Relaxed point defects in In2GeSe (I-42d)

Each is one defect in a periodic cell, named by the atoms that it adds and removes. Nearby atoms may have rearranged, and its site needn't be the most stable one. Unless it was free, the lattice is the bulk crystal's, which may come from another functional.

One interstitial Ge atom (Ge13In24Se12, charge -1, atomic moments summing to 0.6 μB), loosely relaxed in r2SCAN+rVV10:
49
Lattice="-3.0608 9.1823 6.2292 -9.1823 3.0608 -6.2292 -3.0608 -9.1823 6.2292" pbc="T T T"
Ge -9.36 -0.097 -3.242
Ge -9.238 6.105 -3.108
In -7.388 1.072 -2.146
In -10.566 4.496 -1.564
In -10.777 -1.37 -1.473
Se -9.203 -3.046 -0.021
Ge -0.128 0.062 -0.015
Se -7.207 2.511 -0.045
Se -3.134 3.068 -0.036
Se -9.265 9.178 -0.03
Ge -6.101 -0.005 0.089
Ge -6.216 6.178 0.112
Ge -9.437 3.316 0.449
In -10.971 7.592 1.447
In -10.915 -4.528 1.481
In -7.561 -1.555 1.597
In -1.496 -1.446 1.57
In -10.846 1.509 1.632
In -4.745 1.621 1.656
In -7.793 4.888 1.777
Se -9.13 -6.122 2.791
Ge -6.168 3.27 3.093
Se -3.106 6.124 3.132
Ge -6.253 -3.135 3.197
Se -9.197 -0.015 3.17
Se -3.148 -0.028 3.161
Ge -12.331 3.008 3.157
Se -9.356 6.402 3.331
In -4.644 -7.721 4.59
In -7.558 1.692 4.603
In -10.752 4.441 4.636
In -7.895 -4.527 4.734
In -10.752 -1.678 4.678
In -4.645 -1.733 4.696
In -13.891 1.69 4.717
In -7.544 7.866 4.734
In -4.583 4.426 4.755
Ge -2.992 2.921 6.088
Ge -9.115 3.087 6.12
Se -6.094 0.026 6.217
Ge -3.124 -3.052 6.321
Se -6.131 6.098 6.274
In -10.526 1.511 7.581
In -4.537 -4.627 7.8
In -7.737 -1.497 7.754
In -4.413 1.555 7.792
In -7.869 4.609 7.809
Ge -9.197 0.04 9.255
Se -6.126 3.108 9.318

One interstitial In atom (Ge12In25Se12, charge +3), relaxed in r2SCAN+rVV10:
49
Lattice="-3.0608 9.1823 6.2292 -9.1823 3.0608 -6.2292 -3.0608 -9.1823 6.2292" pbc="T T T"
Ge -9.046 -0.069 -3.078
Se -6.178 3.059 -3.111
In -10.709 4.646 -1.668
In -10.661 -1.424 -1.388
In -7.638 1.536 -1.432
Ge -6.183 -0.056 0.007
Ge -12.248 0.032 0.019
Se -9.236 3.12 0.026
Se -3.084 3.057 0.011
Ge -6.116 6.121 0.007
Ge -12.188 6.178 -0.013
Se -9.169 -3.105 0.07
In -4.744 1.519 1.497
In -10.567 7.643 1.53
In -10.881 -4.546 1.622
In -7.573 -1.538 1.608
In -1.327 -1.395 1.573
In -10.819 1.511 1.574
In -7.483 4.598 1.57
Ge -12.277 -2.976 3.14
Se -9.202 -0.007 3.124
Se -3.106 -0.029 3.098
Ge -12.194 3.025 3.142
Ge -6.153 2.98 3.087
Se -9.16 6.059 3.14
Ge -6.181 -3.055 3.156
In -4.571 4.461 4.482
In -13.766 1.634 4.648
In -7.736 7.862 4.568
In -7.694 -4.49 4.684
In -10.687 -1.66 4.698
In -4.594 -1.703 4.659
In -7.666 1.627 4.678
In -10.731 4.46 4.705
In -4.694 -7.856 4.776
Se -12.179 0.047 6.198
Se -6.108 -0.02 6.179
Ge -9.209 3.018 6.198
Ge -15.207 3.108 6.204
Se -6.134 6.157 6.182
In -7.765 -1.517 7.744
In -4.488 -4.582 7.758
In -4.435 1.367 7.758
In -10.597 1.561 7.824
In -7.97 4.61 7.766
In -4.556 4.609 7.803
Se -6.111 -3.02 9.301
Ge -9.158 0.002 9.303
Se -6.157 3.036 9.344

One interstitial In atom (Ge12In25Se12, charge +1), relaxed in r2SCAN+rVV10:
49
Lattice="-3.0608 9.1823 6.2292 -9.1823 3.0608 -6.2292 -3.0608 -9.1823 6.2292" pbc="T T T"
Ge -9.089 3.013 -6.148
Ge -9.169 -0.038 -3.054
Se -6.149 3.065 -3.1
In -10.723 4.718 -1.601
In -7.678 1.473 -1.477
In -10.715 -1.533 -1.428
Ge -12.232 -0.004 0.008
Ge -6.151 -0.002 -0.01
Se -3.048 3.012 0.02
Se -9.243 3.097 0.003
Se -9.123 -3.11 0.06
In -4.747 1.549 1.528
In -7.518 4.591 1.54
In -10.745 7.715 1.487
In -10.844 -4.554 1.604
In -7.461 -1.564 1.579
In -1.402 -1.43 1.625
In -10.801 1.475 1.575
Se -9.231 6.116 3.026
Ge -6.067 -3.12 3.115
Ge -12.258 -3.016 3.128
Se -9.139 -0.039 3.118
Se -3.115 0.01 3.128
Ge -6.156 3.038 3.099
Ge -12.169 2.991 3.154
In -7.809 7.935 4.45
In -4.651 4.559 4.555
In -7.613 -4.515 4.667
In -10.67 -1.684 4.683
In -4.587 -1.69 4.682
In -13.75 1.633 4.689
In -7.653 1.645 4.684
In -10.68 4.485 4.655
In -4.682 -8.031 4.831
Se -6.167 6.449 5.953
Ge -9.142 -3.101 6.209
Se -12.147 0.036 6.219
Se -6.108 -0.017 6.216
Ge -9.112 3.145 6.2
Ge -3.095 3.091 6.205
In -4.478 -4.588 7.776
In -7.803 -1.518 7.755
In -4.445 1.396 7.844
In -10.542 1.676 7.765
In -7.678 4.613 7.772
In -4.817 4.601 7.805
Ge -9.21 0.055 9.243
Se -6.114 -3.016 9.315
Se -6.168 2.742 9.62

Se in place of one In atom (Ge12In23Se13, charge +1), loosely relaxed in r2SCAN+rVV10:
48
Lattice="-3.0608 9.1823 6.2292 -9.1823 3.0608 -6.2292 -3.0608 -9.1823 6.2292" pbc="T T T"
Ge -9.141 0.019 -3.18
Ge -9.263 5.932 -3.226
Se -6.127 2.828 -2.953
In -10.781 -1.297 -1.69
In -7.653 1.248 -1.456
In -10.751 4.545 -1.539
Se -9.202 -2.859 -0.197
Se -9.162 3.005 0.029
Ge -12.171 6.131 -0.042
Ge -12.281 -5.957 0.104
Ge -6.085 -0.099 0.076
Se -3.079 3.031 0.052
Se -10.845 -4.568 1.544
In -10.781 7.684 1.501
In -7.571 -1.595 1.581
In -1.428 -1.462 1.648
In -10.873 1.541 1.588
In -4.789 1.538 1.592
In -7.526 4.613 1.564
Ge -6.177 -3.161 3.12
Se -3.172 -0.052 3.143
Se -9.211 -0.015 3.103
Ge -12.238 3.113 3.126
Ge -6.16 3.082 3.145
Se -9.144 6.19 3.105
In -4.596 -7.659 4.637
In -10.686 -1.788 4.563
In -4.523 4.456 4.617
In -10.726 4.571 4.642
In -7.7 -4.579 4.665
In -4.738 -1.697 4.704
In -7.729 1.697 4.69
In -7.59 7.791 4.707
In -13.692 1.767 4.8
Ge -9.156 -3.086 6.215
Ge -3.069 -3.007 6.196
Se -12.148 -0.036 6.179
Se -6.155 0.045 6.223
Ge -9.253 3.132 6.229
Se -6.013 6.141 6.224
In -4.442 -4.582 7.717
In -4.43 1.543 7.749
In -7.761 4.649 7.715
In -7.717 -1.57 7.779
In -10.526 1.526 7.842
Se -6.133 3.098 9.264
Se -6.008 -3.022 9.396
Ge -9.091 -0.049 9.359

Se in place of one In atom (Ge12In23Se13, charge +2, atomic moments summing to 0.6 μB), loosely relaxed in r2SCAN+rVV10:
48
Lattice="-3.0608 9.1823 6.2292 -9.1823 3.0608 -6.2292 -3.0608 -9.1823 6.2292" pbc="T T T"
Ge -9.26 5.941 -3.243
Ge -9.092 -0.022 -3.143
Se -6.125 2.821 -2.954
In -10.834 -1.281 -1.696
In -10.713 4.531 -1.532
In -7.633 1.247 -1.427
Se -9.245 -2.855 -0.199
Se -9.147 2.987 0.05
Se -3.097 3.063 0.015
Ge -12.147 6.115 -0.043
Ge -12.264 -5.963 0.105
Ge -6.022 -0.124 0.094
Se -10.845 -4.567 1.532
In -10.754 7.648 1.51
In -7.655 -1.55 1.554
In -4.751 1.536 1.617
In -10.895 1.559 1.585
In -7.512 4.604 1.56
In -1.4 -1.485 1.695
Ge -6.168 -3.113 3.072
Se -9.246 -0.003 3.117
Ge -12.269 3.123 3.133
Ge -6.145 3.088 3.149
Se -9.13 6.163 3.12
Se -3.143 -0.065 3.168
In -4.607 -7.653 4.645
In -7.723 -4.539 4.623
In -10.714 -1.781 4.576
In -4.493 4.444 4.619
In -10.736 4.56 4.649
In -4.767 -1.67 4.709
In -7.721 1.693 4.675
In -7.559 7.755 4.694
In -13.697 1.735 4.796
Ge -9.165 -3.079 6.21
Ge -3.097 -2.991 6.201
Se -12.156 -0.037 6.192
Se -6.172 0.056 6.23
Ge -9.255 3.123 6.226
Se -5.969 6.142 6.234
In -4.473 -4.581 7.702
In -4.44 1.555 7.738
In -7.753 4.665 7.674
In -7.723 -1.574 7.777
In -10.529 1.512 7.844
Se -6.154 3.113 9.252
Se -6.015 -3.024 9.391
Ge -9.083 -0.047 9.358

In in place of one Se atom (Ge12In25Se11, charge +1), relaxed in r2SCAN+rVV10:
48
Lattice="-3.0608 9.1823 6.2292 -9.1823 3.0608 -6.2292 -3.0608 -9.1823 6.2292" pbc="T T T"
Ge -9.245 -0.136 -3.345
In -7.675 1.384 -1.994
In -10.749 4.663 -1.994
In -10.661 -1.342 -1.54
In -9.252 3.006 -0.161
Ge -6.288 0.197 -0.086
Ge -12.136 5.851 -0.069
Se -9.128 -2.968 0.039
Ge -0.031 0.02 0.011
Ge -12.002 0.288 0.009
Se -9.193 9.124 0.014
Ge -6.319 5.885 0.113
In -4.719 1.686 1.376
In -10.816 -4.538 1.479
In -1.484 -1.567 1.451
In -10.81 7.482 1.45
In -7.46 -1.42 1.599
In -10.685 1.636 1.919
In -7.684 4.422 1.864
Se -3.211 -0.012 2.886
Se -9.124 -6.069 2.977
Ge -12.223 -2.949 2.959
Se -3.077 6.076 3.123
Ge -6.169 9.186 3.136
Ge -6.112 -3.009 3.169
Ge -6.054 2.945 3.198
Se -9.25 6.136 3.226
Se -9.166 -0.094 3.301
Ge -12.33 3.052 3.285
In -4.546 -7.777 4.608
In -7.703 -4.421 4.691
In -4.56 -1.594 4.707
In -4.528 4.389 4.704
In -7.73 7.85 4.709
In -10.771 -1.782 4.754
In -13.851 1.576 4.76
In -7.574 1.567 4.786
In -10.758 4.467 4.779
Se -6.015 -6.02 6.155
Ge -9.128 3.067 6.221
Se -6.178 6.08 6.155
Se -6.185 -0.128 6.376
In -4.365 -4.379 7.68
In -10.542 1.509 7.723
In -4.466 1.447 7.827
In -7.802 4.605 7.835
In -7.939 -1.677 7.867
Se -6.07 3.099 9.348

In in place of one Se atom (Ge12In25Se11, charge +3), relaxed in r2SCAN+rVV10:
48
Lattice="-3.0608 9.1823 6.2292 -9.1823 3.0608 -6.2292 -3.0608 -9.1823 6.2292" pbc="T T T"
Ge -9.298 -0.057 -3.292
In -10.857 4.842 -1.985
In -7.622 1.298 -1.885
In -10.656 -1.426 -1.561
Se -9.11 -3.011 0.001
Ge -12.14 0.063 -0.028
Ge -6.272 0.142 0.007
Ge -12.168 5.941 -0.006
Se -9.172 9.141 -0.004
In -9.38 3.187 0.098
Ge -6.184 5.971 0.054
In -10.774 -4.584 1.441
In -1.419 -1.517 1.382
In -4.718 1.64 1.425
In -10.816 7.591 1.482
In -7.514 -1.479 1.61
In -10.982 1.345 1.907
In -7.411 4.68 1.917
Se -3.14 -0.006 2.926
Se -9.169 -6.086 3.043
Ge -12.141 -2.999 2.973
Ge -6.112 -3.032 3.142
Se -3.083 6.051 3.116
Ge -6.182 9.178 3.119
Ge -6.104 2.894 3.211
Ge -12.257 3.179 3.203
Se -9.224 6.181 3.193
Se -9.207 -0.099 3.272
In -4.541 -7.794 4.555
In -13.755 1.538 4.641
In -7.65 -4.468 4.666
In -4.565 -1.623 4.669
In -4.599 4.415 4.705
In -7.722 7.872 4.723
In -10.751 -1.765 4.774
In -7.661 1.559 4.79
In -10.647 4.48 4.771
Se -6.055 -6.128 6.15
Ge -15.243 3.092 6.123
Se -6.17 6.121 6.168
Se -6.152 -0.103 6.306
Ge -9.127 3.063 6.277
In -4.491 -4.551 7.705
In -7.863 -1.599 7.85
In -10.579 1.536 7.766
In -4.534 1.478 7.776
In -7.768 4.632 7.819
Se -6.08 3.091 9.314

In in place of one Se atom (Ge12In25Se11, charge -1), relaxed in r2SCAN+rVV10:
48
Lattice="-3.0608 9.1823 6.2292 -9.1823 3.0608 -6.2292 -3.0608 -9.1823 6.2292" pbc="T T T"
Ge -9.208 3.093 -6.148
Ge -9.279 -0.118 -3.262
In -7.971 1.562 -1.794
In -10.453 4.425 -1.838
In -10.778 -1.412 -1.577
Se -9.158 -3.052 -0.08
Ge -6.379 0.22 -0.076
Ge -11.934 5.849 -0.057
Se -3.11 3.035 -0.029
Se -9.159 9.177 0.056
In -9.173 3.094 0.352
In -10.817 -4.483 1.521
In -1.506 -1.583 1.484
In -7.519 -1.497 1.523
In -4.874 1.624 1.527
In -10.787 7.559 1.522
In -10.799 1.326 1.603
In -7.509 4.776 1.68
Se -3.181 -0.009 2.967
Se -9.203 -6.069 3.068
Ge -6.109 -3.059 3.066
Ge -12.23 -2.951 3.06
Ge -12.241 2.889 3.131
Se -9.178 -0.116 3.225
Ge -6.112 3.168 3.185
Se -3.063 6.131 3.177
Ge -6.125 9.223 3.151
Se -9.179 6.234 3.259
In -10.725 4.403 4.614
In -4.547 -7.769 4.67
In -7.662 -4.427 4.663
In -4.593 -1.652 4.652
In -7.639 1.664 4.659
In -4.401 4.298 4.733
In -7.736 7.955 4.745
In -10.696 -1.737 4.776
In -13.801 1.675 4.778
Se -6.139 6.096 6.118
Ge -3.129 -3.095 6.229
Se -6.068 0.043 6.227
Ge -9.181 3.064 6.207
Ge -9.074 -3.019 6.328
In -7.754 4.598 7.735
In -4.567 -4.577 7.757
In -7.721 -1.442 7.823
In -4.331 1.456 7.794
In -10.564 1.571 7.804
Se -6.083 3.019 9.255

In in place of one Se atom (Ge12In25Se11, charge -3), relaxed in r2SCAN+rVV10:
48
Lattice="-3.0608 9.1823 6.2292 -9.1823 3.0608 -6.2292 -3.0608 -9.1823 6.2292" pbc="T T T"
Ge -9.067 -0.04 -3.088
Ge -9.307 6.146 -3.072
In -10.723 -1.334 -1.554
In -10.766 4.571 -1.565
In -7.615 1.478 -1.537
Ge -6.119 -0.056 -0.085
Se -9.21 -3.08 -0.01
Se -3.104 3.021 -0.029
In -9.166 3.064 -0.038
Se -9.173 9.174 0.002
Ge -0.044 0.005 0.088
Ge -6.087 6.131 0.107
In -7.52 -1.532 1.528
In -10.736 1.522 1.517
In -4.849 1.529 1.513
In -10.854 7.59 1.53
In -10.889 -4.53 1.615
In -7.651 4.616 1.55
In -1.383 -1.562 1.678
Se -9.122 -6.111 3.02
Se -3.18 -0.002 3.015
Ge -6.16 -3.08 3.116
Ge -12.273 2.953 3.089
Ge -6.094 3.187 3.07
Se -9.181 -0.079 3.171
Se -9.182 6.187 3.214
In -4.577 -1.684 4.634
In -7.595 1.692 4.576
In -10.75 4.424 4.618
In -4.586 -7.798 4.681
In -7.699 -4.453 4.694
In -10.696 -1.755 4.697
In -13.812 1.701 4.74
In -4.58 4.492 4.691
In -7.567 7.761 4.717
Ge -3.033 3.076 6.13
Se -6.045 0.066 6.182
Ge -9.164 3.042 6.158
Ge -3.101 -3.045 6.26
Se -6.097 6.098 6.311
In -4.488 -4.592 7.743
In -7.692 -1.451 7.72
In -10.544 1.522 7.748
In -4.368 1.576 7.789
In -7.828 4.569 7.781
Se -6.12 -3.021 9.346
Ge -9.15 -0.013 9.321
Se -6.13 3.06 9.342

In in place of one Se atom (Ge12In25Se11, charge +2, atomic moments summing to 0.5 μB), relaxed in r2SCAN+rVV10:
48
Lattice="-3.0608 9.1823 6.2292 -9.1823 3.0608 -6.2292 -3.0608 -9.1823 6.2292" pbc="T T T"
Ge -9.26 -0.076 -3.292
In -10.779 4.728 -1.958
In -7.689 1.387 -1.873
In -10.665 -1.401 -1.566
Se -9.124 -3.001 0.005
Ge -12.112 0.118 -0.022
Ge -6.282 0.16 -0.03
In -9.284 3.138 0.033
Ge -12.133 5.92 -0.03
Se -9.171 9.135 -0.001
Ge -6.228 5.944 0.078
In -1.441 -1.544 1.419
In -4.728 1.639 1.429
In -10.795 -4.564 1.458
In -10.807 7.562 1.485
In -7.502 -1.466 1.596
In -10.897 1.441 1.881
In -7.516 4.588 1.899
Se -3.164 -0.016 2.924
Se -9.161 -6.082 3.023
Ge -12.18 -2.983 2.971
Ge -6.119 -3.031 3.145
Se -3.074 6.068 3.108
Ge -6.174 9.186 3.119
Ge -6.071 2.927 3.221
Ge -12.296 3.13 3.228
Se -9.227 6.177 3.218
Se -9.196 -0.091 3.268
In -4.536 -7.794 4.575
In -7.674 -4.458 4.672
In -4.573 -1.62 4.681
In -13.787 1.553 4.688
In -4.545 4.411 4.704
In -7.719 7.875 4.719
In -10.749 -1.773 4.756
In -7.638 1.572 4.776
In -10.692 4.473 4.757
Se -6.055 -6.108 6.15
Ge -9.139 3.066 6.25
Se -6.166 6.106 6.158
Se -6.162 -0.101 6.323
In -4.461 -4.513 7.687
In -7.883 -1.617 7.846
In -10.573 1.532 7.753
In -4.499 1.478 7.782
In -7.783 4.625 7.81
Se -6.082 3.092 9.312
Ge -6.095 0.017 12.402

In in place of one Se atom (Ge12In25Se11, charge -2, atomic moments summing to 0.6 μB), relaxed in r2SCAN+rVV10:
48
Lattice="-3.0608 9.1823 6.2292 -9.1823 3.0608 -6.2292 -3.0608 -9.1823 6.2292" pbc="T T T"
Ge -9.177 -0.074 -3.165
In -7.733 1.473 -1.671
In -10.649 4.553 -1.69
In -10.75 -1.366 -1.546
Ge -6.208 0.043 -0.074
Ge -12.12 6.024 -0.068
Se -9.193 -3.07 -0.028
Se -3.103 3.026 -0.027
Se -9.167 9.173 0.026
Ge -0.039 0.013 0.075
In -9.162 3.053 0.085
Ge -6.06 6.139 0.114
In -7.516 -1.528 1.533
In -4.859 1.576 1.522
In -10.825 7.586 1.526
In -10.864 -4.528 1.578
In -1.439 -1.562 1.594
In -10.757 1.451 1.567
In -7.627 4.684 1.591
Se -9.148 -6.1 3.037
Se -3.182 0.003 2.999
Ge -6.135 -3.073 3.106
Ge -12.289 -2.992 3.111
Ge -12.26 2.931 3.117
Ge -6.111 3.193 3.101
Se -3.06 6.144 3.146
Se -9.174 -0.09 3.189
Se -9.189 6.213 3.23
In -4.579 -1.67 4.65
In -7.605 1.685 4.6
In -10.745 4.424 4.625
In -4.575 -7.784 4.675
In -7.685 -4.441 4.689
In -10.68 -1.741 4.733
In -4.518 4.411 4.709
In -7.624 7.834 4.724
In -13.808 1.683 4.753
Se -6.057 0.059 6.2
Ge -9.165 3.053 6.169
Se -6.112 6.093 6.227
Ge -3.111 -3.059 6.264
In -4.524 -4.588 7.751
In -7.696 -1.452 7.761
In -10.541 1.541 7.762
In -4.365 1.522 7.805
In -7.801 4.578 7.766
Ge -9.159 0.006 9.339
Se -6.111 3.047 9.314

In in place of one Ge atom (Ge11In25Se12, charge -1), loosely relaxed in r2SCAN+rVV10:
48
Lattice="-3.0608 9.1823 6.2292 -9.1823 3.0608 -6.2292 -3.0608 -9.1823 6.2292" pbc="T T T"
Ge -9.221 -0.015 -3.099
Se -6.061 3.051 -3.041
In -7.645 1.374 -1.577
In -10.684 4.753 -1.563
In -10.696 -1.43 -1.528
In -12.237 -6.117 0.001
Se -9.098 -3.029 0.015
Ge -12.232 -0.015 0.009
Ge -6.097 0.016 -0.007
Se -9.14 3.073 -0.029
Se -3.084 3.093 0.008
Ge -12.234 6.128 -0.005
Se -9.164 9.142 -0.001
In -10.811 1.555 1.509
In -10.713 -4.568 1.6
In -7.475 -1.498 1.579
In -1.504 -1.545 1.619
In -4.722 1.551 1.556
In -7.513 4.607 1.568
In -10.861 7.676 1.559
Se -3.087 6.062 3.03
Ge -12.189 -3.059 3.11
Ge -6.118 -3.07 3.125
Se -9.186 0.01 3.107
Ge -12.238 3.018 3.082
Ge -6.136 3.054 3.122
Se -9.194 6.136 3.113
Se -3.125 0.029 3.192
In -4.591 -7.673 4.606
In -13.765 1.553 4.606
In -10.728 4.446 4.64
In -7.648 -4.441 4.708
In -10.707 -1.661 4.68
In -4.594 -1.682 4.697
In -7.67 1.665 4.685
In -4.589 4.451 4.662
In -7.63 7.796 4.663
Ge -9.183 -3.043 6.237
Se -6.129 -0.004 6.227
Ge -9.226 3.049 6.224
Se -6.159 6.082 6.209
In -7.821 4.597 7.747
In -4.442 -4.626 7.784
In -7.806 -1.507 7.79
In -10.612 1.507 7.779
In -4.445 1.522 7.776
Ge -9.183 0.038 9.337
Se -6.111 3.128 9.252

Se in place of one Ge atom (Ge31In64Se33, charge +2), relaxed in r2SCAN+rVV10:
128
Lattice="12.2431 12.2431 0 -12.2431 12.2431 0 0 12.2431 12.4583" pbc="T T T"
Se 0.001 -0.003 -0.001
Ge -6.117 6.124 0.005
Ge 0.004 6.162 0.002
Se -3.062 9.182 0.003
Se 3.056 9.179 0.003
Ge -6.085 12.244 0.008
Ge 0.001 12.249 0.002
Ge 6.088 12.253 0.003
Se -3.059 15.301 0.003
Se 3.061 15.296 0.001
Se 9.195 15.286 0.009
Se -3.043 21.435 0.001
Se 3.045 21.433 0.002
In -1.408 4.646 1.539
In -7.488 10.715 1.548
In 7.486 13.776 1.55
In 4.723 16.827 1.548
In 1.409 19.843 1.536
In -4.721 7.663 1.553
In 1.403 7.673 1.574
In -1.398 10.721 1.554
In 4.706 10.711 1.561
In -4.704 13.782 1.569
In 1.4 13.771 1.557
In -1.402 16.817 1.571
In -7.509 16.852 1.577
In -4.728 19.888 1.583
In -10.782 13.91 1.666
In -1.464 22.83 1.669
Ge -6.12 9.184 3.121
Ge -0.01 9.196 3.12
Ge 6.107 9.189 3.116
Se -9.196 12.244 3.068
Se -3.057 12.239 3.12
Se 3.06 12.239 3.118
Se 9.192 12.238 3.079
Ge -6.115 15.308 3.117
Ge 0.006 15.298 3.119
Ge 6.117 15.312 3.122
Ge 12.137 15.332 3.147
Se -9.189 18.361 3.121
Se -3.052 18.36 3.12
Se 3.07 18.36 3.109
Se 9.173 18.363 3.114
Ge 0.101 21.404 3.143
In -1.526 7.779 4.666
In -4.588 10.591 4.67
In 1.531 10.585 4.666
In -7.64 13.918 4.679
In -1.531 13.907 4.667
In 4.588 13.899 4.67
In -10.71 16.699 4.667
In -4.59 16.704 4.682
In 1.528 16.708 4.663
In 7.649 16.707 4.673
In -7.654 20.029 4.685
In -1.534 20.035 4.668
In 4.595 20.028 4.671
In -4.606 22.806 4.685
In 1.566 22.859 4.711
In -1.564 26.117 4.72
Ge 3.057 9.199 6.232
Se 0.003 12.242 6.234
Ge -3.053 15.299 6.232
Ge 3.074 15.33 6.219
Ge 9.167 15.319 6.247
Se -6.123 18.361 6.23
Se -0.002 18.369 6.218
Se 6.121 18.363 6.232
Ge -3.047 21.438 6.232
Ge 3.081 21.424 6.241
Ge 9.177 21.414 6.217
Se -6.13 24.483 6.242
Se -0.003 24.479 6.231
Se 6.128 24.485 6.239
Ge 3.051 27.54 6.225
Se 0.001 30.595 6.225
In -1.623 10.679 7.748
In 1.637 13.812 7.747
In -4.452 13.775 7.79
In -7.781 16.827 7.775
In 4.462 16.843 7.794
In -1.678 16.852 7.778
In -10.559 19.882 7.776
In -4.46 19.9 7.775
In 1.653 19.905 7.786
In 7.783 19.897 7.787
In -7.787 22.953 7.798
In -1.662 22.957 7.803
In 4.465 22.961 7.798
In -4.465 26.016 7.797
In 1.662 26.018 7.794
In -1.651 29.077 7.797
Ge 3.09 12.351 9.318
Ge -3.061 18.381 9.344
Ge 3.062 18.379 9.339
Ge 9.179 18.371 9.341
Se -6.119 21.427 9.343
Se 0.001 21.423 9.345
Ge 9.16 24.386 9.316
Ge -3.056 24.498 9.347
Ge 3.048 24.481 9.344
Se 0.001 27.539 9.344
Se 6.124 27.531 9.34
Ge 3.062 30.595 9.341
Se 0.001 15.29 9.383
Se 6.124 21.416 9.351
Se -6.117 27.555 9.353
Se 0.01 33.671 9.389
In -1.661 13.713 10.789
In -10.579 23.026 10.792
In -4.601 16.975 10.879
In 1.53 17.009 10.911
In -7.639 19.751 10.88
In -1.537 19.782 10.899
In 4.583 19.771 10.909
In -4.575 23.086 10.894
In 1.524 23.089 10.908
In 7.603 23.081 10.927
In -7.596 25.899 10.927
In -1.527 25.887 10.907
In 4.572 25.89 10.887
In -4.579 29.214 10.914
In 1.538 29.193 10.895
In -1.526 31.973 10.913
Se 3.048 15.289 12.452
Ge 6.125 18.375 12.456
Ge -0.002 30.573 12.457

Ge in place of one Se atom (Ge33In64Se31, charge -2), relaxed in r2SCAN+rVV10:
128
Lattice="12.2431 12.2431 0 -12.2431 12.2431 0 0 12.2431 12.4583" pbc="T T T"
Ge 6.12 6.123 0
Ge -6.124 12.245 0.001
Ge 6.124 12.251 0.004
Se -9.191 15.297 0.01
Se 9.183 15.303 0.004
Se -3.056 21.415 0.004
Se 3.059 21.424 0.008
Ge -0.003 24.494 0.05
In -1.381 10.722 1.533
In 1.382 13.77 1.536
In -1.405 16.839 1.549
In 4.725 16.831 1.55
In -1.379 4.599 1.561
In 1.404 7.648 1.554
In -4.72 7.664 1.553
In -7.528 10.739 1.567
In 4.729 10.708 1.551
In -10.868 13.804 1.623
In -4.731 13.782 1.556
In 7.524 13.767 1.564
In -7.519 16.834 1.559
In -4.728 19.895 1.56
In 1.381 19.892 1.564
In -1.378 22.927 1.612
Se -3.065 6.127 3.109
Ge -6.13 9.188 3.106
Ge -0.007 9.184 3.107
Ge 6.118 9.186 3.121
Se -9.172 12.237 3.109
Se -3.056 12.236 3.108
Se 3.055 12.239 3.107
Se 9.155 12.224 3.091
Ge -6.132 15.3 3.125
Ge 0 15.309 3.108
Ge 6.122 15.311 3.112
Se 3.066 18.349 3.108
Se -9.19 18.351 3.117
Se -3.061 18.362 3.111
Ge 12.155 15.303 3.17
Ge 0.075 21.431 3.163
In -1.528 7.782 4.678
In -4.601 10.584 4.669
In 1.53 10.575 4.666
In -7.687 13.921 4.682
In -1.535 13.914 4.668
In 4.595 13.907 4.671
In -10.711 16.65 4.686
In -4.595 16.708 4.663
In 1.523 16.71 4.676
In 7.648 16.709 4.679
In -7.66 20.024 4.665
In 4.599 20.021 4.676
In -1.542 20.079 4.678
In -4.571 22.807 4.679
In 1.464 22.946 4.774
In -1.472 26.005 4.763
Ge -3.066 9.186 6.228
Ge 3.062 9.187 6.234
Se -0.002 12.239 6.229
Se 6.121 12.242 6.224
Ge -3.063 15.314 6.231
Ge 3.063 15.311 6.227
Ge 9.202 15.305 6.165
Se -6.123 18.365 6.219
Se -0.003 18.366 6.233
Se 6.125 18.359 6.24
Ge 3.055 21.429 6.173
Ge 0.001 24.492 6.225
Se 6.118 24.482 6.226
Se -0.001 30.604 6.235
Ge -3.056 21.45 6.286
Ge 3.06 27.538 6.292
In -1.525 23.024 7.688
In 1.531 25.95 7.686
In -1.668 10.711 7.793
In -4.464 13.772 7.78
In 1.668 13.778 7.79
In -7.775 16.844 7.781
In -1.66 16.844 7.788
In 4.467 16.832 7.796
In -10.582 19.891 7.788
In -4.462 19.897 7.774
In 1.683 19.923 7.778
In 7.786 19.892 7.794
In 4.417 22.946 7.782
In -7.779 22.965 7.786
In -4.405 26.025 7.773
In -1.671 29.043 7.777
Se -6.11 15.305 9.349
Ge -3.063 18.376 9.344
Ge 3.054 18.366 9.337
Se -6.129 21.42 9.348
Se 6.124 21.416 9.35
Ge -3.052 24.412 9.29
Ge 3.06 24.568 9.29
Se -6.113 27.534 9.342
Ge -3.054 30.596 9.334
Ge 3.06 30.608 9.35
Se -0.003 15.293 9.352
Se 0.012 21.405 9.357
Ge -9.188 24.486 9.353
Ge 9.177 24.492 9.35
Se 0.002 27.557 9.358
Se 0.001 33.669 9.353
In 1.564 23.111 10.842
In -1.556 25.864 10.844
In -1.527 13.626 10.922
In -4.583 16.971 10.903
In 1.536 16.973 10.91
In -7.659 19.769 10.903
In -1.515 19.774 10.887
In 4.589 19.758 10.898
In -10.722 23.108 10.93
In -4.594 23.113 10.893
In 7.649 23.083 10.909
In -7.651 25.893 10.905
In 4.596 25.867 10.893
In -4.592 29.211 10.901
In 1.516 29.203 10.893
In -1.537 31.997 10.901
Ge 0.005 24.49 12.412
Ge -6.119 18.373 12.456
Ge -0.006 18.374 12.453
Se -3.06 21.425 12.451
Se 3.061 21.425 12.453
Se -3.061 27.535 12.453
Se 3.062 27.541 12.453
Ge 0.005 30.608 12.454
